Relaxed structures: Fm-3m Au(110) on Pnma BaCu2Se2(101)

5 cells of Au(110) on 1 of BaCu2Se2(101), with [001] along [010]; the film is strained by +1.6% and −1.2% in the plane and −0.2% along its normal. The learned potential PET-MAD placed the film on the substrate, for up to three pairs of terminations. DFT then relaxed up to 6 Å on each side of the interface, with the rest of the substrate held and the rest of the film rigid, and the same atoms of each slab alone.

The interface (40 Au, 16 Ba, 32 Cu and 32 Se atoms), relaxed in r2SCAN+rVV10:
120
Lattice="4.1754 0 0 0 14.3544 0 0 0 53.76" pbc="T T F"
Se 1.056 13.935 7.198
Se 3.129 6.117 7.51
Cu 3.143 0.477 7.9
Ba 1.041 3.623 8.061
Cu 3.129 8.216 8.625
Cu 1.04 6.743 8.723
Ba 3.129 11.834 9.066
Se 1.045 9.258 9.443
Cu 1.048 0.374 9.505
Se 3.131 1.86 9.918
Se 1.043 5.265 10.753
Cu 3.131 4.032 10.989
Se 1.043 13.001 11.245
Cu 1.044 10.412 11.642
Ba 3.129 7.47 11.703
Cu 3.131 12.97 12.508
Ba 1.044 1.601 12.564
Se 3.131 10.409 12.963
Cu 1.044 5.1 13.292
Se 3.131 3.861 13.52
Se 1.044 7.348 14.308
Se 3.131 14.252 14.616
Cu 3.131 8.717 14.806
Ba 1.044 11.634 15.09
Cu 3.131 2.238 15.424
Cu 1.044 0.56 15.914
Ba 3.131 5.519 16.248
Cu 1.044 8.435 16.531
Se 1.044 2.9 16.722
Se 3.131 9.804 17.03
Se 1.044 13.291 17.818
Cu 3.131 12.053 18.045
Se 1.044 6.743 18.375
Ba 3.131 1.198 18.774
Cu 1.044 4.182 18.829
Cu 3.131 6.669 19.632
Ba 1.044 9.654 19.687
Se 3.131 4.108 20.086
Cu 1.044 13.153 20.416
Se 3.131 11.915 20.643
Se 1.044 1.047 21.431
Se 3.131 7.951 21.74
Cu 3.131 2.416 21.93
Ba 1.044 5.332 22.213
Cu 3.131 10.291 22.547
Cu 1.044 8.613 23.038
Ba 3.131 13.572 23.372
Cu 1.044 2.134 23.655
Se 1.044 10.953 23.845
Se 3.131 3.503 24.154
Se 1.044 6.99 24.942
Cu 3.131 5.751 25.169
Se 1.044 0.442 25.499
Ba 3.131 9.251 25.898
Cu 1.044 12.235 25.953
Cu 3.131 0.368 26.755
Ba 1.044 3.352 26.811
Se 3.131 12.161 27.21
Cu 1.044 6.851 27.54
Se 3.131 5.613 27.767
Se 1.044 9.1 28.555
Se 3.131 1.65 28.863
Cu 3.131 10.469 29.054
Ba 1.044 13.385 29.337
Cu 3.131 3.993 29.689
Cu 1.044 2.346 30.105
Ba 3.13 7.277 30.555
Cu 1.041 10.132 30.845
Se 1.043 4.641 31.015
Se 3.129 11.517 31.304
Se 1.042 0.741 31.938
Cu 3.13 13.837 32.049
Se 1.041 8.503 32.768
Ba 3.13 2.861 33.091
Cu 1.043 5.943 33.132
Cu 3.129 8.416 34.136
Ba 1.04 11.409 34.056
Se 3.13 5.785 34.29
Se 3.128 13.981 34.494
Cu 1.04 0.412 35.457
Au 3.126 9.943 36.313
Au 3.125 4.327 36.475
Au 3.125 7.197 36.508
Au 3.126 1.567 36.57
Au 3.124 12.729 36.731
Au 1.038 2.869 37.83
Au 1.037 5.72 37.871
Au 1.037 8.549 37.853
Au 1.037 11.339 37.925
Au 1.036 14.312 37.996
Au 3.125 4.233 39.345
Au 3.124 9.944 39.345
Au 3.124 1.372 39.436
Au 3.124 7.09 39.376
Au 3.123 12.816 39.476
Au 1.036 2.804 40.799
Au 1.036 5.654 40.816
Au 1.036 8.515 40.795
Au 1.036 11.362 40.831
Au 1.036 14.267 40.849
Au 3.123 1.339 42.283
Au 3.123 4.21 42.283
Au 3.123 7.081 42.283
Au 3.123 9.952 42.283
Au 3.123 12.823 42.283
Au 1.033 2.775 43.686
Au 1.033 5.646 43.686
Au 1.033 8.517 43.686
Au 1.033 11.388 43.686
Au 1.033 14.259 43.686
Au 3.123 1.337 45.278
Au 3.123 4.208 45.278
Au 3.123 7.079 45.278
Au 3.123 9.95 45.278
Au 3.123 12.82 45.278
Au 1.038 2.771 46.52
Au 1.038 5.642 46.52
Au 1.038 8.513 46.52
Au 1.038 11.384 46.52
Au 1.038 14.255 46.52

The slab of Pnma BaCu2Se2(101) alone (16 Ba, 32 Cu and 32 Se atoms), relaxed in r2SCAN+rVV10:
80
Lattice="4.1754 0 0 0 14.3544 0 0 0 40.96" pbc="T T F"
Se 1.056 13.935 6.556
Se 3.129 6.117 6.869
Cu 3.143 0.477 7.259
Ba 1.041 3.623 7.419
Cu 3.129 8.216 7.984
Cu 1.04 6.743 8.082
Ba 3.129 11.834 8.425
Se 1.045 9.258 8.801
Cu 1.048 0.374 8.863
Se 3.131 1.86 9.276
Se 1.043 5.265 10.111
Cu 3.131 4.032 10.347
Se 1.043 13.001 10.603
Cu 1.044 10.412 11.001
Ba 3.129 7.47 11.062
Ba 1.044 1.601 11.922
Cu 3.131 12.97 11.867
Se 3.131 10.409 12.321
Cu 1.044 5.1 12.651
Se 3.131 3.861 12.878
Se 1.044 7.348 13.666
Se 3.131 14.252 13.975
Cu 3.131 8.717 14.165
Ba 1.044 11.634 14.448
Cu 3.131 2.238 14.782
Cu 1.044 0.56 15.272
Ba 3.131 5.519 15.606
Cu 1.044 8.435 15.89
Se 1.044 2.9 16.08
Se 3.131 9.804 16.389
Se 1.044 13.291 17.177
Cu 3.131 12.053 17.404
Se 1.044 6.743 17.734
Ba 3.131 1.198 18.133
Cu 1.044 4.182 18.188
Cu 3.131 6.669 18.99
Ba 1.044 9.654 19.046
Se 3.131 4.108 19.445
Cu 1.044 13.153 19.774
Se 3.131 11.915 20.002
Se 1.044 1.047 20.79
Se 3.131 7.951 21.098
Cu 3.131 2.416 21.288
Ba 1.044 5.332 21.572
Cu 3.131 10.291 21.906
Cu 1.044 8.613 22.396
Ba 3.131 13.572 22.73
Cu 1.044 2.134 23.013
Se 1.044 10.953 23.204
Se 3.131 3.503 23.512
Se 1.044 6.99 24.3
Cu 3.131 5.751 24.527
Se 1.044 0.442 24.857
Ba 3.131 9.251 25.256
Cu 1.044 12.235 25.312
Cu 3.131 0.368 26.114
Ba 1.044 3.352 26.169
Se 3.131 12.161 26.568
Cu 1.044 6.851 26.898
Se 3.131 5.613 27.125
Se 1.044 9.1 27.913
Se 3.131 1.65 28.222
Cu 3.131 10.469 28.412
Ba 1.044 13.385 28.696
Cu 3.131 3.998 29.013
Cu 1.043 2.398 29.421
Ba 3.131 7.249 29.832
Cu 1.042 10.119 30.157
Se 1.044 4.643 30.33
Se 3.129 11.558 30.67
Se 1.045 0.79 31.351
Cu 3.131 13.832 31.898
Se 1.044 8.431 32.061
Ba 3.132 3.088 32.324
Cu 3.132 7.486 32.971
Ba 1.035 11.311 33.243
Cu 1.045 6.015 33.33
Cu 1.03 14.346 33.599
Se 3.133 5.546 34.29
Se 3.119 13.524 34.399

The strained slab of Fm-3m Au(110) alone (40 Au atoms), relaxed in r2SCAN+rVV10:
40
Lattice="4.1754 0 0 0 14.3544 0 0 0 23.04" pbc="T T F"
Au 3.121 1.358 6.577
Au 3.121 4.229 6.577
Au 3.121 7.1 6.577
Au 3.121 9.971 6.577
Au 3.121 12.842 6.577
Au 1.034 2.793 7.808
Au 1.034 5.664 7.808
Au 1.034 8.535 7.808
Au 1.034 11.406 7.808
Au 1.034 14.277 7.808
Au 3.12 1.357 9.395
Au 3.12 4.228 9.395
Au 3.12 7.099 9.395
Au 3.12 9.97 9.395
Au 3.12 12.841 9.395
Au 1.032 2.793 10.777
Au 1.032 5.664 10.777
Au 1.032 8.535 10.777
Au 1.032 11.406 10.777
Au 1.032 14.277 10.777
Au 3.119 1.358 12.264
Au 3.119 4.229 12.264
Au 3.119 7.099 12.264
Au 3.119 9.97 12.264
Au 3.119 12.841 12.264
Au 1.029 2.793 13.667
Au 1.029 5.664 13.667
Au 1.029 8.535 13.667
Au 1.029 11.406 13.667
Au 1.029 14.277 13.667
Au 3.119 1.355 15.258
Au 3.119 4.226 15.258
Au 3.119 7.097 15.258
Au 3.119 9.968 15.258
Au 3.119 12.839 15.258
Au 1.034 2.79 16.501
Au 1.034 5.66 16.501
Au 1.034 8.531 16.501
Au 1.034 11.402 16.501
Au 1.034 14.273 16.501

The interface (40 Au, 16 Ba, 32 Cu and 32 Se atoms), relaxed in r2SCAN+rVV10:
120
Lattice="4.1754 0 0 0 14.3544 0 0 0 53.76" pbc="T T F"
Se 1.04 11.681 7.17
Se 1.054 5.332 7.504
Cu 3.125 10.805 7.912
Ba 3.13 13.867 8.361
Cu 1.041 3.328 8.659
Cu 3.14 5.089 8.705
Ba 1.041 7.904 9.237
Se 3.129 2.401 9.505
Cu 1.042 11.436 9.731
Se 3.131 10.132 10.204
Se 1.045 13.659 10.91
Se 3.131 6.225 11.156
Cu 3.135 0.751 11.385
Ba 1.043 3.608 11.751
Cu 3.13 8.49 12.124
Cu 1.044 6.862 12.529
Ba 3.131 11.82 12.862
Cu 1.044 0.382 13.146
Se 1.044 9.201 13.336
Se 3.131 1.751 13.645
Se 1.044 5.238 14.433
Cu 3.131 4 14.66
Se 1.044 13.045 14.99
Ba 3.131 7.499 15.389
Cu 1.044 10.483 15.444
Cu 3.131 12.97 16.247
Ba 1.044 1.601 16.302
Se 3.131 10.409 16.701
Cu 1.044 5.1 17.031
Se 3.131 3.861 17.258
Se 1.044 7.348 18.046
Se 3.131 14.252 18.354
Cu 3.131 8.717 18.545
Ba 1.044 11.634 18.828
Cu 3.131 2.238 19.162
Cu 1.044 0.56 19.652
Ba 3.131 5.519 19.986
Cu 1.044 8.435 20.27
Se 1.044 2.9 20.46
Se 3.131 9.804 20.768
Se 1.044 13.291 21.556
Cu 3.131 12.053 21.784
Se 1.044 6.743 22.113
Ba 3.131 1.198 22.512
Cu 1.044 4.182 22.568
Cu 3.131 6.669 23.37
Ba 1.044 9.654 23.425
Se 3.131 4.108 23.824
Cu 1.044 13.153 24.154
Se 3.131 11.915 24.381
Se 1.044 1.047 25.169
Se 3.131 7.951 25.478
Cu 3.131 2.416 25.668
Ba 1.044 5.332 25.952
Cu 3.131 10.291 26.286
Cu 1.044 8.613 26.776
Ba 3.131 13.572 27.11
Cu 1.044 2.134 27.393
Se 1.044 10.953 27.583
Se 3.131 3.503 27.892
Se 1.044 6.99 28.68
Cu 3.131 5.751 28.907
Se 1.044 0.442 29.237
Ba 3.131 9.251 29.636
Cu 1.044 12.235 29.691
Cu 3.131 0.426 30.563
Ba 1.04 3.332 30.614
Se 3.13 12.191 30.897
Cu 1.04 6.849 31.257
Se 3.127 5.637 31.467
Se 1.04 9.052 32.282
Cu 3.128 10.437 32.639
Se 3.123 1.625 32.759
Ba 1.039 13.45 33.083
Cu 3.127 4.006 33.348
Cu 1.024 2.125 34.196
Ba 3.122 7.352 34.276
Se 1.039 4.663 34.409
Cu 1.038 10.285 34.418
Se 3.124 11.609 34.706
Au 1.023 0.388 36.333
Au 1.023 3.161 36.582
Au 1.026 8.887 36.583
Au 1.022 11.862 36.597
Au 1.026 6.053 36.709
Au 3.11 1.737 37.857
Au 3.108 13.295 37.871
Au 3.111 4.6 37.977
Au 3.113 7.495 37.968
Au 3.11 10.37 37.961
Au 1.02 0.322 39.344
Au 1.021 3.173 39.42
Au 1.021 8.971 39.449
Au 1.02 11.844 39.431
Au 1.021 6.062 39.498
Au 3.107 1.744 40.812
Au 3.108 13.271 40.835
Au 3.107 4.618 40.877
Au 3.107 7.53 40.859
Au 3.108 10.411 40.863
Au 1.019 0.339 42.317
Au 1.019 3.21 42.317
Au 1.019 6.081 42.317
Au 1.019 8.952 42.317
Au 1.019 11.822 42.317
Au 3.105 1.775 43.721
Au 3.105 4.646 43.721
Au 3.105 7.517 43.721
Au 3.105 10.387 43.721
Au 3.105 13.258 43.721
Au 1.019 0.337 45.312
Au 1.019 3.208 45.312
Au 1.019 6.078 45.312
Au 1.019 8.949 45.312
Au 1.019 11.82 45.312
Au 3.109 1.771 46.555
Au 3.109 4.642 46.555
Au 3.109 7.513 46.555
Au 3.109 10.384 46.555
Au 3.109 13.254 46.555

The slab of Pnma BaCu2Se2(101) alone (16 Ba, 32 Cu and 32 Se atoms), relaxed in r2SCAN+rVV10:
80
Lattice="4.1754 0 0 0 14.3544 0 0 0 40.96" pbc="T T F"
Se 1.04 11.681 6.564
Se 1.054 5.332 6.899
Cu 3.125 10.805 7.307
Ba 3.13 13.867 7.755
Cu 1.041 3.328 8.054
Cu 3.14 5.089 8.1
Ba 1.041 7.904 8.632
Se 3.129 2.401 8.9
Cu 1.042 11.436 9.126
Se 3.131 10.132 9.598
Se 1.045 13.659 10.305
Se 3.131 6.225 10.551
Cu 3.135 0.751 10.78
Ba 1.043 3.608 11.146
Cu 3.13 8.49 11.519
Cu 1.044 6.862 11.924
Ba 3.131 11.82 12.257
Cu 1.044 0.382 12.541
Se 1.044 9.201 12.731
Se 3.131 1.751 13.04
Se 1.044 5.238 13.828
Cu 3.131 4 14.055
Se 1.044 13.045 14.385
Ba 3.131 7.499 14.784
Cu 1.044 10.483 14.839
Cu 3.131 12.97 15.642
Ba 1.044 1.601 15.697
Se 3.131 10.409 16.096
Cu 1.044 5.1 16.425
Se 3.131 3.861 16.653
Se 1.044 7.348 17.441
Se 3.131 14.252 17.749
Cu 3.131 8.717 17.94
Ba 1.044 11.634 18.223
Cu 3.131 2.238 18.557
Cu 1.044 0.56 19.047
Ba 3.131 5.519 19.381
Cu 1.044 8.435 19.665
Se 1.044 2.9 19.855
Se 3.131 9.804 20.163
Se 1.044 13.291 20.951
Cu 3.131 12.053 21.179
Se 1.044 6.743 21.508
Ba 3.131 1.198 21.907
Cu 1.044 4.182 21.963
Cu 3.131 6.669 22.765
Ba 1.044 9.654 22.82
Se 3.131 4.108 23.219
Cu 1.044 13.153 23.549
Se 3.131 11.915 23.776
Se 1.044 1.047 24.564
Se 3.131 7.951 24.873
Cu 3.131 2.416 25.063
Ba 1.044 5.332 25.347
Cu 3.131 10.291 25.681
Cu 1.044 8.613 26.171
Ba 3.131 13.572 26.505
Cu 1.044 2.134 26.788
Se 1.044 10.953 26.978
Se 3.131 3.503 27.287
Se 1.044 6.99 28.075
Cu 3.131 5.751 28.302
Se 1.044 0.442 28.632
Ba 3.131 9.251 29.031
Cu 1.044 12.235 29.086
Ba 1.044 3.367 29.917
Cu 3.131 0.403 29.964
Se 3.131 12.177 30.355
Cu 1.044 6.803 30.614
Se 3.132 5.584 30.852
Se 1.044 8.979 31.672
Cu 3.132 10.479 32.125
Se 3.131 1.578 32.157
Ba 1.044 13.356 32.555
Cu 3.131 4.081 32.885
Cu 1.044 2.645 32.976
Ba 3.132 7.219 33.542
Cu 1.044 10.395 33.675
Se 1.044 4.73 34.092
Se 3.131 11.242 34.426

The interface (40 Au, 16 Ba, 32 Cu and 32 Se atoms), relaxed in r2SCAN+rVV10:
120
Lattice="4.1754 0 0 0 14.3544 0 0 0 53.76" pbc="T T F"
Se 1.048 4.596 6.681
Cu 3.134 5.086 7.543
Ba 1.041 7.758 7.654
Se 3.13 10.173 8.287
Cu 1.043 11.342 8.514
Se 1.047 13.693 9.149
Se 3.133 6.285 9.694
Cu 3.135 0.284 9.869
Ba 1.044 3.599 9.878
Cu 3.128 8.693 10.31
Cu 1.044 6.883 10.917
Ba 3.13 11.788 11.21
Cu 1.043 0.345 11.453
Se 1.043 9.238 11.634
Se 3.132 1.825 11.786
Se 1.044 5.238 12.72
Cu 3.131 4 12.947
Se 1.044 13.045 13.277
Ba 3.131 7.499 13.676
Cu 1.044 10.483 13.731
Cu 3.131 12.97 14.534
Ba 1.044 1.601 14.589
Se 3.131 10.409 14.988
Cu 1.044 5.1 15.318
Se 3.131 3.861 15.545
Se 1.044 7.348 16.333
Se 3.131 14.252 16.642
Cu 3.131 8.717 16.832
Ba 1.044 11.634 17.115
Cu 3.131 2.238 17.449
Cu 1.044 0.56 17.939
Ba 3.131 5.519 18.273
Cu 1.044 8.435 18.557
Se 1.044 2.9 18.747
Se 3.131 9.804 19.056
Se 1.044 13.291 19.844
Cu 3.131 12.053 20.071
Se 1.044 6.743 20.401
Ba 3.131 1.198 20.799
Cu 1.044 4.182 20.855
Cu 3.131 6.669 21.657
Ba 1.044 9.654 21.713
Se 3.131 4.108 22.111
Cu 1.044 13.153 22.441
Se 3.131 11.915 22.668
Se 1.044 1.047 23.456
Se 3.131 7.951 23.765
Cu 3.131 2.416 23.955
Ba 1.044 5.332 24.239
Cu 3.131 10.291 24.573
Cu 1.044 8.613 25.063
Ba 3.131 13.572 25.397
Cu 1.044 2.134 25.68
Se 1.044 10.953 25.871
Se 3.131 3.503 26.179
Se 1.044 6.99 26.967
Cu 3.131 5.751 27.194
Se 1.044 0.442 27.524
Ba 3.131 9.251 27.923
Cu 1.044 12.235 27.978
Cu 3.131 0.368 28.781
Ba 1.044 3.352 28.836
Se 3.131 12.161 29.235
Cu 1.044 6.851 29.565
Se 3.131 5.613 29.792
Se 1.043 9.076 30.506
Se 3.13 1.581 30.973
Cu 3.132 10.569 31.069
Ba 1.044 13.315 31.549
Cu 3.127 3.974 31.632
Cu 1.042 2.228 32.279
Ba 3.131 7.441 32.355
Cu 1.043 10.353 32.664
Se 1.039 4.673 32.825
Se 3.131 11.142 33.427
Se 1.036 0.668 34.351
Ba 3.123 3.179 34.891
Cu 1.038 5.804 34.99
Se 3.125 6.933 35.366
Cu 3.117 14.163 35.642
Au 1.025 12.887 36.872
Au 1.028 1.432 37.04
Au 1.024 10.077 37.062
Au 1.03 4.307 37.197
Au 1.024 7.234 37.203
Au 3.112 11.531 38.247
Au 3.115 14.308 38.339
Au 3.116 2.813 38.456
Au 3.111 8.686 38.456
Au 3.114 5.737 38.556
Au 1.026 1.392 39.919
Au 1.025 10.083 39.914
Au 1.026 12.907 39.872
Au 1.026 4.291 40.003
Au 1.026 7.217 40.002
Au 3.113 11.497 41.292
Au 3.113 14.334 41.323
Au 3.113 2.841 41.364
Au 3.113 5.752 41.397
Au 3.113 8.654 41.377
Au 1.025 1.442 42.828
Au 1.025 4.313 42.828
Au 1.025 7.184 42.828
Au 1.025 10.055 42.828
Au 1.025 12.926 42.828
Au 3.11 0.007 44.231
Au 3.11 2.878 44.231
Au 3.11 5.749 44.231
Au 3.11 8.62 44.231
Au 3.11 11.491 44.231
Au 1.024 1.44 45.823
Au 1.024 4.311 45.823
Au 1.024 7.181 45.823
Au 1.024 10.052 45.823
Au 1.024 12.923 45.823
Au 3.115 0.003 47.065
Au 3.115 2.874 47.065
Au 3.115 5.745 47.065
Au 3.115 8.616 47.065
Au 3.115 11.487 47.065

The slab of Pnma BaCu2Se2(101) alone (16 Ba, 32 Cu and 32 Se atoms), relaxed in r2SCAN+rVV10:
80
Lattice="4.1754 0 0 0 14.3544 0 0 0 43.2" pbc="T T F"
Se 1.048 4.596 7.027
Cu 3.134 5.086 7.889
Ba 1.041 7.758 8.001
Se 3.13 10.173 8.633
Cu 1.043 11.342 8.861
Se 1.047 13.693 9.496
Se 3.133 6.285 10.041
Cu 3.135 0.284 10.216
Ba 1.044 3.599 10.225
Cu 3.128 8.693 10.657
Cu 1.044 6.883 11.264
Ba 3.13 11.788 11.557
Cu 1.043 0.345 11.8
Se 1.043 9.238 11.981
Se 3.132 1.825 12.133
Se 1.044 5.238 13.066
Cu 3.131 4 13.294
Se 1.044 13.045 13.623
Ba 3.131 7.499 14.022
Cu 1.044 10.483 14.078
Ba 1.044 1.601 14.935
Cu 3.131 12.97 14.88
Se 3.131 10.409 15.334
Cu 1.044 5.1 15.664
Se 3.131 3.861 15.891
Se 1.044 7.348 16.679
Se 3.131 14.252 16.988
Cu 3.131 8.717 17.178
Ba 1.044 11.634 17.462
Cu 3.131 2.238 17.796
Cu 1.044 0.56 18.286
Ba 3.131 5.519 18.62
Cu 1.044 8.435 18.903
Se 1.044 2.9 19.093
Se 3.131 9.804 19.402
Se 1.044 13.291 20.19
Cu 3.131 12.053 20.417
Se 1.044 6.743 20.747
Ba 3.131 1.198 21.146
Cu 1.044 4.182 21.201
Cu 3.131 6.669 22.004
Ba 1.044 9.654 22.059
Se 3.131 4.108 22.458
Cu 1.044 13.153 22.788
Se 3.131 11.915 23.015
Se 1.044 1.047 23.803
Se 3.131 7.951 24.111
Cu 3.131 2.416 24.302
Ba 1.044 5.332 24.585
Cu 3.131 10.291 24.919
Cu 1.044 8.613 25.409
Ba 3.131 13.572 25.743
Cu 1.044 2.134 26.027
Se 1.044 10.953 26.217
Se 3.131 3.503 26.526
Se 1.044 6.99 27.314
Cu 3.131 5.751 27.541
Se 1.044 0.442 27.871
Ba 3.131 9.251 28.269
Cu 1.044 12.235 28.325
Cu 3.131 0.368 29.127
Ba 1.044 3.352 29.183
Se 3.131 12.161 29.581
Cu 1.044 6.851 29.911
Se 3.131 5.613 30.139
Se 1.046 9.025 31.069
Se 3.128 1.609 31.212
Cu 3.129 10.52 31.432
Ba 1.043 13.425 31.671
Cu 3.135 3.959 31.959
Cu 1.038 2.18 32.554
Ba 3.133 7.245 32.989
Cu 1.038 10.587 32.982
Se 1.046 4.56 33.16
Se 3.127 11.499 33.724
Cu 3.13 13.859 34.345
Se 1.043 0.676 34.557
Ba 3.131 3.096 35.21
Cu 1.045 5.777 35.354
Se 3.133 6.26 36.163
